Relaxed crystal structures

KPbBi (Imm2), relaxed in r2SCAN:
{"group": "Imm2", "cell": {"a": 6.856, "b": 6.672, "c": 9.569}, "sites": [["K", "2a", 0, 0, 0], ["K", "2b", 0, 0.5, 0.2436], ["Pb", "4c", 0.2373, 0, 0.3791], ["Bi", "4d", 0, 0.2332, 0.6172]]}

NaSnBi (P63mc), relaxed in r2SCAN:
{"group": "P6_3mc", "cell": {"a": 4.467, "c": 11.577}, "sites": [["Na", "2b", "1/3", "2/3", 0.813], ["Sn", "2a", 0, 0, -0.0035], ["Bi", "2b", "1/3", "2/3", 0.1267]]}

LiSnAs (P63mc), relaxed in r2SCAN:
{"group": "P6_3mc", "cell": {"a": 4.012, "c": 10.199}, "sites": [["Li", "2b", "1/3", "2/3", 0.775], ["Sn", "2a", 0, 0, -0.0067], ["As", "2b", "1/3", "2/3", 0.1323]]}

NaSnSb (P3m1), relaxed in r2SCAN:
{"group": "P3m1", "cell": {"a": 4.299, "c": 6.018}, "sites": [["Na", "1c", "2/3", "1/3", 0.605], ["Sn", "1a", 0, 0, 0.0031], ["Sb", "1b", "1/3", "2/3", 0.2486]]}

NaSnSb (R3m), relaxed in r2SCAN:
{"group": "R3m", "cell": {"a": 4.34, "c": 17.614}, "sites": [["Na", "3a", 0, 0, 0.206], ["Sn", "3a", 0, 0, 0.0006], ["Sb", "3a", 0, 0, 0.4173]]}

NaSnSb (R-3m), relaxed in r2SCAN:
{"group": "R-3m", "cell": {"a": 4.317, "c": 35.695}, "sites": [["Na", "3a", 0, 0, 0], ["Na", "3b", 0, 0, 0.5], ["Sn", "6c", 0, 0, 0.1033], ["Sb", "6c", 0, 0, 0.3952]]}
